Relaxed structures: Ni(111) on SnO2-ended BaSnO3(001) (cubic perovskite structure)

The metal film is strained to fit the substrate, and the learned potential PET-MAD placed it. DFT then relaxed the substrate's upper half and the film's two nearest planes, with the rest of the film rigid.

The substrate's slab alone (12 Ba, 36 O and 12 Sn atoms), relaxed in r2SCAN+rVV10:
60
Lattice="4.1183 8.2366 0 -8.2366 8.2366 0 0 0 25.4187" pbc="T T F"
O -2.059 2.059 5.5
O -6.177 6.178 5.5
O -2.059 6.178 5.5
O 2.059 6.178 5.5
O -6.177 10.296 5.5
O -2.059 10.296 5.5
Ba 0 0 5.596
Ba -4.118 4.118 5.596
Ba 0 4.118 5.596
Ba -4.118 8.236 5.596
Ba 0 8.236 5.596
Ba -4.118 12.355 5.596
Sn -2.059 2.059 7.537
O 0 2.059 7.537
O -2.059 4.118 7.537
O 2.059 4.118 7.537
Sn -6.178 6.177 7.537
O -4.118 6.177 7.537
Sn -2.059 6.177 7.537
O 0 6.177 7.537
Sn 2.059 6.177 7.537
O -6.177 8.237 7.537
O -2.059 8.237 7.537
O 2.059 8.237 7.537
Sn -6.177 10.296 7.537
O -4.118 10.296 7.537
Sn -2.059 10.296 7.537
O 0 10.296 7.537
O -2.059 12.355 7.537
O -4.118 14.414 7.537
O -2.059 2.059 9.612
O -6.178 6.177 9.612
O -2.059 6.177 9.612
O 2.059 6.177 9.612
O -6.178 10.295 9.612
O -2.06 10.295 9.612
Ba 0 0 9.662
Ba -4.119 4.118 9.662
Ba 0 4.118 9.662
Ba -4.119 8.236 9.662
Ba 0 8.236 9.662
Ba -4.119 12.355 9.662
Sn -2.06 6.177 11.629
Sn 2.058 6.177 11.629
Sn -6.178 10.295 11.629
Sn -2.06 10.295 11.629
Sn 2.058 10.295 11.629
Sn -2.06 14.413 11.629
O -0.001 2.058 11.654
O -2.06 4.117 11.654
O 2.058 4.117 11.654
O -4.119 6.176 11.654
O -0.001 6.176 11.654
O -6.178 8.236 11.653
O -2.06 8.236 11.654
O 2.058 8.236 11.654
O -4.119 10.294 11.654
O -0.001 10.294 11.654
O -2.06 12.354 11.654
O -4.119 14.413 11.654

The strained film alone (80 Ni atoms), relaxed in r2SCAN+rVV10:
80
Lattice="4.1183 8.2366 0 -8.2366 8.2366 0 0 0 25.4187" pbc="T T F"
Ni 0.936 2.094 13.927
Ni -0.711 3.741 13.927
Ni 1.554 4.565 13.927
Ni -2.358 5.388 13.927
Ni -0.093 6.212 13.927
Ni -4.006 7.036 13.927
Ni 2.172 7.036 13.927
Ni -1.741 7.859 13.927
Ni -5.653 8.683 13.927
Ni 0.524 8.683 13.927
Ni -3.388 9.506 13.927
Ni 2.789 9.506 13.927
Ni -1.123 10.33 13.927
Ni -5.035 11.154 13.927
Ni 1.142 11.154 13.927
Ni -2.77 11.977 13.927
Ni -0.505 12.801 13.927
Ni -4.417 13.625 13.927
Ni -2.152 14.448 13.927
Ni -3.8 16.096 13.927
Ni -0.437 2.358 15.917
Ni -2.085 4.005 15.917
Ni 0.18 4.829 15.917
Ni -3.732 5.652 15.917
Ni 2.446 5.652 15.917
Ni -1.467 6.476 15.917
Ni -5.379 7.3 15.917
Ni 0.798 7.3 15.917
Ni -3.114 8.123 15.917
Ni 3.063 8.123 15.917
Ni -7.027 8.947 15.917
Ni -0.849 8.947 15.917
Ni -4.762 9.771 15.917
Ni 1.416 9.771 15.917
Ni -2.496 10.594 15.917
Ni -6.409 11.418 15.917
Ni -0.231 11.418 15.917
Ni -4.144 12.242 15.917
Ni -1.879 13.065 15.917
Ni -3.526 14.713 15.917
Ni -0.163 0.977 17.916
Ni -1.81 2.624 17.916
Ni 0.455 3.448 17.916
Ni -3.458 4.271 17.916
Ni -1.193 5.095 17.916
Ni -5.105 5.919 17.916
Ni 1.072 5.919 17.916
Ni -2.84 6.742 17.916
Ni 3.337 6.742 17.916
Ni -6.752 7.566 17.916
Ni -0.575 7.566 17.916
Ni -4.487 8.39 17.916
Ni 1.69 8.39 17.916
Ni -2.222 9.213 17.916
Ni -6.135 10.037 17.916
Ni 0.043 10.037 17.916
Ni -3.87 10.861 17.916
Ni -1.605 11.684 17.916
Ni -5.517 12.508 17.916
Ni -3.252 13.332 17.916
Ni 0.798 2.075 19.917
Ni -0.85 3.722 19.917
Ni 1.416 4.546 19.917
Ni -2.497 5.37 19.917
Ni -0.232 6.193 19.917
Ni -4.144 7.017 19.917
Ni 2.033 7.017 19.917
Ni -1.879 7.841 19.917
Ni -5.791 8.664 19.917
Ni 0.386 8.664 19.917
Ni -3.526 9.488 19.917
Ni 2.651 9.488 19.917
Ni -1.261 10.312 19.917
Ni -5.174 11.135 19.917
Ni 1.004 11.135 19.917
Ni -2.909 11.959 19.917
Ni -0.644 12.783 19.917
Ni -4.556 13.606 19.917
Ni -2.291 14.43 19.917
Ni -3.938 16.077 19.917
